Relaxed structures: P-6m2 ZrTe(11-20) on Imma Ca3GeO(110)

3 cells of ZrTe(11-20) on 2 of Ca3GeO(110), with [1-100] along [001]; the film is strained by +1.7% and −1.1% in the plane and +0.0% along its normal. The learned potential PET-MAD placed the film on the substrate, for up to three pairs of terminations. DFT then relaxed up to 6 Å on each side of the interface, with the rest of the substrate held and the rest of the film rigid, and the same atoms of each slab alone.

The interface (54 Ca, 18 Ge, 18 O, 21 Te and 21 Zr atoms), relaxed in r2SCAN+rVV10:
132
Lattice="-3.3475 5.7697 0 -9.9448 -5.7697 0 0 0 50.4" pbc="T T F"
O -3.311 5.613 6.716
Ca -2.651 3.784 7.451
Ca -1.782 0.26 7.622
Ca -8.615 -4.565 7.652
Ca -8.481 0.918 7.732
Ca -5.13 1.256 7.823
Ge -9.687 -1.805 7.892
Ge -6.911 3.677 7.86
Ca -6.562 -1.841 7.999
O -3.294 1.864 8.913
O -6.657 -3.849 9.054
Ca -11.454 -3.15 10.337
Ca -10.179 -0.079 10.326
Ge -6.633 0.027 10.437
Ca -3.532 -0.044 10.371
Ca -4.834 3.106 10.433
Ca -8.207 -2.819 10.544
Ca -8.189 2.637 10.496
Ge -3.358 5.761 10.479
O -9.972 -1.925 11.804
O -3.315 -1.906 11.8
Ca -11.768 -1.043 13.006
Ca -5.122 -1.043 13.006
Ge -6.63 -3.837 13.124
Ca -8.443 -0.712 13.124
Ca -1.797 -0.712 13.124
Ge -3.332 1.933 13.124
Ca -9.804 -3.76 13.243
Ca -6.505 2.01 13.243
O -9.941 -5.768 14.479
O -6.642 0.002 14.479
Ca -6.78 -2.005 15.716
Ca -3.481 3.764 15.716
Ge -9.953 -1.929 15.834
Ca -11.488 0.716 15.834
Ca -4.842 0.716 15.834
Ge -6.655 3.841 15.834
Ca -8.163 1.048 15.953
Ca -1.517 1.048 15.953
O -6.627 -3.845 17.19
O -3.328 1.925 17.19
Ca -8.438 -2.967 18.426
Ca -5.139 2.802 18.426
Ge -9.947 -5.761 18.545
Ca -11.759 -2.636 18.545
Ca -5.113 -2.636 18.545
Ge -6.648 0.009 18.545
Ca -9.822 0.086 18.663
Ca -3.175 0.086 18.663
O -9.959 -1.922 19.9
O -3.312 -1.922 19.9
Ca -10.096 -3.929 21.136
Ca -6.797 1.84 21.136
Ca -8.158 -1.208 21.255
Ge -9.971 1.917 21.255
Ge -3.325 1.917 21.255
Ca -4.859 4.562 21.255
Ca -11.48 -0.876 21.373
Ca -4.833 -0.876 21.373
O -9.943 -5.769 22.61
O -6.644 0.001 22.61
Ca -8.455 0.878 23.847
Ca -1.809 0.878 23.847
Ca -8.43 -4.56 23.965
Ge -9.964 -1.915 23.965
Ge -3.318 -1.915 23.965
Ca -5.131 1.21 23.965
Ca -6.492 -1.838 24.084
Ca -3.193 3.931 24.084
O -6.643 -3.84 25.304
O -3.347 1.945 25.319
Ca -10.075 -0.1 26.495
Ge -6.674 0.017 26.597
Ca -4.888 3.154 26.642
Ca -8.25 -2.838 26.748
Ge -13.288 -0.004 26.683
Ca -3.608 -0.001 26.682
Ca -1.537 2.604 26.709
Ca -8.217 2.728 26.676
O -9.974 -1.929 28.013
O -6.64 3.856 28.101
Ge -6.739 -3.866 29.027
Ca -11.713 -0.989 29.163
Ca -6.192 1.778 29.164
Ca -8.437 -0.66 29.295
Ge -3.231 1.976 29.251
Ca -1.833 -0.697 29.454
Ca -5.119 -1.462 29.733
Ca -9.777 -3.569 29.881
O -6.63 0.001 30.415
Te -9.705 1.614 31.835
Te -13.053 -0.362 31.855
Zr -3.422 2.453 31.895
Te -6.311 3.362 31.896
Zr -7.006 0.481 32.284
Zr -10.286 -1.166 32.513
Zr -8.482 -4.367 33.901
Te -11.283 -3.431 33.899
Zr -5.16 -2.41 33.917
Zr -1.869 -0.501 33.895
Te -4.595 0.495 33.852
Te -7.911 -1.529 34.018
Zr -10.182 -1.475 35.823
Te -12.948 -0.529 35.794
Zr -6.818 0.459 35.839
Te -9.592 1.398 35.806
Zr -3.523 2.366 35.817
Te -6.282 3.332 35.798
Zr -8.476 -4.366 37.703
Te -11.244 -3.414 37.704
Zr -5.161 -2.443 37.703
Te -7.929 -1.49 37.704
Zr -1.846 -0.52 37.703
Te -4.614 0.433 37.704
Zr -10.177 -1.434 39.586
Te -12.938 -0.494 39.609
Zr -6.862 0.489 39.586
Te -9.624 1.429 39.609
Zr -3.547 2.412 39.586
Te -6.309 3.353 39.609
Zr -8.469 -4.376 41.528
Te -11.261 -3.388 41.503
Zr -5.154 -2.453 41.528
Te -7.946 -1.465 41.503
Zr -1.84 -0.53 41.528
Te -4.632 0.458 41.503
Zr -10.445 -0.981 42.831
Zr -7.13 0.942 42.831
Zr -3.815 2.866 42.831
Te -13.086 -0.242 43.739
Te -9.771 1.682 43.739
Te -6.456 3.605 43.739

The strained slab of P-6m2 ZrTe(11-20) alone (21 Te and 21 Zr atoms), relaxed in r2SCAN+rVV10:
42
Lattice="-3.3475 5.7697 0 -9.9448 -5.7697 0 0 0 25.6" pbc="T T F"
Te -13.046 -0.316 6.782
Te -9.731 1.607 6.782
Te -6.416 3.53 6.782
Zr -10.404 -1.052 7.694
Zr -7.089 0.871 7.694
Zr -3.774 2.795 7.694
Zr -8.441 -4.437 8.99
Te -11.216 -3.47 8.995
Zr -5.126 -2.513 8.99
Te -7.901 -1.547 8.995
Zr -1.811 -0.59 8.99
Te -4.587 0.376 8.995
Zr -10.139 -1.508 10.902
Te -12.909 -0.553 10.917
Zr -6.824 0.415 10.902
Te -9.594 1.37 10.917
Zr -3.509 2.338 10.902
Te -6.279 3.293 10.917
Zr -8.457 -4.407 12.801
Te -11.225 -3.454 12.802
Zr -5.143 -2.484 12.801
Te -7.91 -1.531 12.802
Zr -1.828 -0.561 12.801
Te -4.596 0.392 12.802
Zr -10.159 -1.475 14.684
Te -12.92 -0.535 14.706
Zr -6.844 0.448 14.684
Te -9.605 1.389 14.706
Zr -3.529 2.371 14.684
Te -6.29 3.312 14.706
Zr -8.451 -4.417 16.625
Te -11.243 -3.429 16.601
Zr -5.136 -2.494 16.625
Te -7.928 -1.506 16.601
Zr -1.821 -0.57 16.625
Te -4.613 0.417 16.601
Zr -10.427 -1.022 17.929
Zr -7.112 0.902 17.929
Zr -3.797 2.825 17.929
Te -13.067 -0.282 18.837
Te -9.752 1.641 18.837
Te -6.438 3.564 18.837

The interface (54 Ca, 18 Ge, 18 O, 21 Te and 21 Zr atoms), relaxed in r2SCAN+rVV10:
132
Lattice="-3.3475 5.7697 0 -9.9448 -5.7697 0 0 0 51.84" pbc="T T F"
Ca -2.88 3.487 6.786
Ca -8.518 -4.513 6.902
Ge -9.963 -1.896 6.852
Ca -7.123 -1.424 7.063
O -6.804 -3.586 8.088
O -3.251 1.999 8.26
Ca -3.367 -0.02 9.099
Ca -10 -0.093 9.167
Ca -11.312 -3.203 9.357
Ca -8.254 2.61 9.367
Ge -3.311 5.631 9.41
Ge -6.574 0.044 9.557
Ca -4.757 2.848 9.642
Ca -8.107 -2.813 9.749
O -6.659 3.83 10.685
O -9.931 -1.913 10.829
Ca -11.752 -1.048 11.969
Ca -5.073 -1.013 11.979
Ca -1.778 -0.712 12.072
Ca -9.804 -3.76 12.245
Ca -8.447 -0.686 12.158
Ge -9.962 1.93 12.177
Ge -3.303 1.899 12.201
Ca -6.505 2.01 12.245
O -9.941 -5.768 13.482
O -6.642 0.002 13.482
Ca -6.78 -2.005 14.718
Ca -3.481 3.764 14.718
Ge -9.953 -1.929 14.837
Ca -11.488 0.716 14.837
Ca -4.842 0.716 14.837
Ge -6.655 3.841 14.837
Ca -8.163 1.048 14.955
Ca -1.517 1.048 14.955
O -6.627 -3.845 16.192
O -3.328 1.925 16.192
Ca -8.438 -2.967 17.428
Ca -5.139 2.802 17.428
Ge -9.947 -5.761 17.547
Ca -11.759 -2.636 17.547
Ca -5.113 -2.636 17.547
Ge -6.648 0.009 17.547
Ca -9.822 0.086 17.666
Ca -3.175 0.086 17.666
O -9.959 -1.922 18.902
O -3.312 -1.922 18.902
Ca -10.096 -3.929 20.139
Ca -6.797 1.84 20.139
Ca -8.158 -1.208 20.257
Ge -9.971 1.917 20.257
Ge -3.325 1.917 20.257
Ca -4.859 4.562 20.257
Ca -11.48 -0.876 20.376
Ca -4.833 -0.876 20.376
O -9.943 -5.769 21.612
O -6.644 0.001 21.612
Ca -8.455 0.878 22.849
Ca -1.809 0.878 22.849
Ca -8.43 -4.56 22.967
Ge -9.964 -1.915 22.967
Ge -3.318 -1.915 22.967
Ca -5.131 1.21 22.967
Ca -6.492 -1.838 23.086
Ca -3.193 3.931 23.086
O -6.629 -3.846 24.323
O -3.33 1.924 24.323
Ca -3.347 -0.073 25.52
Ge -6.686 0.041 25.542
Ca -8.181 2.688 25.585
Ca -11.466 -3.116 25.738
Ge -13.275 -0.014 25.664
Ca -10.124 -0.006 25.715
Ca -8.176 -2.735 25.831
Ca -4.881 2.926 25.801
O -3.341 -1.915 26.969
O -9.949 -1.939 27.215
Ca -5.174 -0.834 27.974
Ge -6.562 -3.748 28.204
Ge -3.419 1.861 28.172
Ca -11.891 -1.308 28.397
Ca -1.85 -0.753 28.462
Ca -6.845 2.041 28.469
Ca -8.492 -0.686 28.631
Ca -9.62 -3.988 28.658
O -6.514 -0.036 29.57
O -3.37 5.591 29.596
Ca -6.288 -2.105 30.727
Ca -4.856 1.183 30.689
Ge -3.352 -1.662 31.074
Te -9.344 -2.592 31.564
Ca -3.788 4.992 31.599
Te -6.689 0.353 33.177
Te -3.312 2.256 33.211
Zr -3.891 -0.69 33.421
Zr -10.492 -3.91 33.886
Zr -7.564 -2.276 33.94
Te -4.9 -2.708 35.205
Te -1.57 -0.723 35.166
Te -11.476 1.022 35.236
Zr -5.461 2.116 35.261
Zr -12.071 -1.805 35.385
Zr -8.713 0.116 35.376
Zr -10.404 -4.682 37.179
Zr -7.059 -2.738 37.194
Te -9.825 -1.827 37.202
Zr -3.744 -0.849 37.168
Te -6.488 0.145 37.179
Te -3.245 2.029 37.175
Te -8.157 -4.7 39.071
Te -4.842 -2.776 39.071
Zr -12.051 -1.806 39.07
Te -1.527 -0.853 39.071
Zr -8.736 0.117 39.07
Zr -5.421 2.041 39.07
Zr -10.405 -4.643 40.953
Zr -7.09 -2.72 40.953
Te -9.851 -1.78 40.975
Zr -3.775 -0.797 40.953
Te -6.537 0.143 40.975
Te -3.222 2.067 40.975
Te -8.174 -4.674 42.87
Te -4.859 -2.751 42.87
Zr -12.045 -1.816 42.894
Te -1.544 -0.828 42.87
Zr -8.73 0.108 42.894
Zr -5.415 2.031 42.894
Zr -10.673 -4.19 44.198
Zr -7.358 -2.267 44.198
Zr -4.043 -0.344 44.198
Te -9.999 -1.527 45.106
Te -6.684 0.396 45.106
Te -3.369 2.319 45.106
